Relaxed structures: Pb(111) on AlF3(01−12) (rhombohedral trifluoride structure)

The metal film is strained to fit the substrate, and the learned potential PET-MAD placed it. DFT then relaxed the substrate's upper half and the film's two nearest planes, with the rest of the film rigid.

The strained film alone (36 Pb atoms), relaxed in r2SCAN+rVV10:
36
Lattice="0 10.0044 0 -9.603 -5.0022 0 0 0 32.944" pbc="T T F"
Pb -6.846 -1.659 18.73
Pb -6.884 1.677 18.733
Pb -0.47 1.672 18.738
Pb -3.643 3.347 18.738
Pb -6.874 5.013 18.739
Pb -0.486 5.01 18.735
Pb -3.648 6.686 18.709
Pb -0.488 8.34 18.734
Pb -3.642 0.027 18.752
Pb -8.005 -3.325 21.429
Pb -8.013 0.01 21.437
Pb -8.018 3.341 21.445
Pb -1.645 6.676 21.443
Pb -4.795 -1.655 21.457
Pb -1.6 0.008 21.478
Pb -4.806 1.68 21.47
Pb -1.594 3.341 21.476
Pb -4.797 5.01 21.455
Pb -9.17 -1.657 24.373
Pb -5.969 0.01 24.373
Pb -9.17 1.678 24.373
Pb -2.768 1.678 24.373
Pb -5.969 3.345 24.373
Pb -9.17 5.013 24.373
Pb -2.768 5.013 24.373
Pb -5.969 6.68 24.373
Pb -2.768 8.347 24.373
Pb -7.036 -1.657 27.233
Pb -3.835 0.01 27.233
Pb -7.036 1.678 27.233
Pb -0.634 1.678 27.233
Pb -3.835 3.345 27.233
Pb -7.036 5.013 27.233
Pb -0.634 5.013 27.233
Pb -3.835 6.68 27.233
Pb -0.634 8.347 27.233

The substrate's slab alone (24 Al and 72 F atoms), relaxed in r2SCAN+rVV10:
96
Lattice="0 10.0044 0 -9.603 -5.0022 0 0 0 32.944" pbc="T T F"
F -6.719 -2.803 5.5
F -6.719 2.199 5.5
F -1.917 2.199 5.5
F -1.917 7.201 5.5
F -8.313 0.629 6.813
F -3.512 0.629 6.813
F -8.313 5.631 6.813
F -3.512 5.631 6.813
F -8.71 -1.829 6.856
F -3.908 -1.829 6.856
F -8.71 3.173 6.856
F -3.908 3.173 6.856
Al -7.235 -2.903 7.082
Al -7.235 2.099 7.082
Al -2.433 2.099 7.082
Al -2.433 7.102 7.082
Al -9.601 -0.418 7.382
Al -4.8 -0.418 7.382
Al -9.601 4.584 7.382
Al -4.8 4.584 7.382
F -5.834 0.99 7.54
F -1.032 0.99 7.54
F -5.834 5.992 7.54
F -1.032 5.992 7.54
F -6.246 -1.407 7.564
F -6.246 3.596 7.564
F -1.445 3.596 7.564
F -1.445 8.598 7.564
F -7.662 -2.998 8.924
F -7.662 2.004 8.924
F -2.861 2.004 8.924
F -2.861 7.006 8.924
F -9.056 -0.488 9.027
F -4.255 -0.488 9.027
F -9.056 4.514 9.027
F -4.255 4.514 9.027
F -5.759 -2.074 10.357
F -6.245 0.427 10.357
F -1.443 0.427 10.357
F -5.759 2.929 10.357
F -0.957 2.929 10.357
F -6.245 5.43 10.357
F -1.443 5.43 10.357
F -0.957 7.931 10.357
Al -7.202 -3.091 10.707
Al -4.801 -0.59 10.707
Al -7.202 1.911 10.707
Al -2.401 1.911 10.707
Al -4.801 4.412 10.707
Al 0 4.412 10.707
Al -2.401 6.913 10.707
Al 0 9.414 10.707
F -8.637 -4.107 11.068
F -8.159 -1.619 11.068
F -3.357 -1.619 11.068
F -8.637 0.895 11.068
F -3.836 0.895 11.068
F -8.159 3.383 11.068
F -3.357 3.383 11.068
F -3.836 5.898 11.068
F -6.645 -3.194 12.387
F -6.645 1.808 12.387
F -1.843 1.808 12.387
F -1.843 6.811 12.387
F -5.258 -0.684 12.489
F -5.258 4.318 12.489
F -0.457 4.318 12.489
F -0.457 9.321 12.489
F -8.639 -2.275 13.849
F -8.639 2.727 13.849
F -3.837 2.727 13.849
F -3.837 7.729 13.849
F -8.228 0.33 13.872
F -3.426 0.33 13.872
F -8.228 5.332 13.872
F -3.426 5.332 13.872
Al -7.192 -3.264 14.029
Al -7.192 1.738 14.029
Al -2.39 1.738 14.029
Al -2.39 6.74 14.029
Al -4.826 -0.78 14.332
Al -4.826 4.222 14.332
Al -0.024 4.222 14.332
Al -0.024 9.224 14.332
F -6.3 -1.855 14.559
F -5.907 0.689 14.601
F -1.105 0.689 14.601
F -6.3 3.148 14.559
F -1.499 3.147 14.559
F -5.907 5.691 14.601
F -1.105 5.691 14.601
F -1.499 8.15 14.559
F -9.111 -0.878 15.913
F -4.309 -0.878 15.913
F -9.111 4.124 15.913
F -4.309 4.124 15.913

The strained film alone (36 Pb atoms), relaxed in r2SCAN+rVV10:
36
Lattice="0 10.0044 0 -9.603 -5.0022 0 0 0 32.944" pbc="T T F"
Pb -6.548 -1.649 18.067
Pb -3.347 0.018 18.067
Pb -6.548 1.686 18.067
Pb -0.146 1.686 18.067
Pb -3.347 3.353 18.066
Pb -6.548 5.02 18.067
Pb -0.146 5.02 18.067
Pb -3.347 6.688 18.067
Pb -0.146 8.355 18.067
Pb -7.715 -3.317 20.763
Pb -4.514 -1.649 20.763
Pb -7.715 0.018 20.763
Pb -1.313 0.018 20.763
Pb -4.514 1.686 20.763
Pb -7.715 3.353 20.763
Pb -1.313 3.353 20.763
Pb -4.514 5.021 20.763
Pb -1.313 6.688 20.763
Pb -8.993 -1.647 23.691
Pb -5.792 0.021 23.691
Pb -8.993 1.688 23.691
Pb -2.591 1.688 23.691
Pb -5.792 3.356 23.691
Pb -8.993 5.023 23.691
Pb -2.591 5.023 23.691
Pb -5.792 6.69 23.691
Pb -2.591 8.358 23.691
Pb -6.859 -1.647 26.552
Pb -3.658 0.021 26.552
Pb -6.859 1.688 26.552
Pb -0.457 1.688 26.552
Pb -3.658 3.356 26.552
Pb -6.859 5.023 26.552
Pb -0.457 5.023 26.552
Pb -3.658 6.69 26.552
Pb -0.457 8.358 26.552
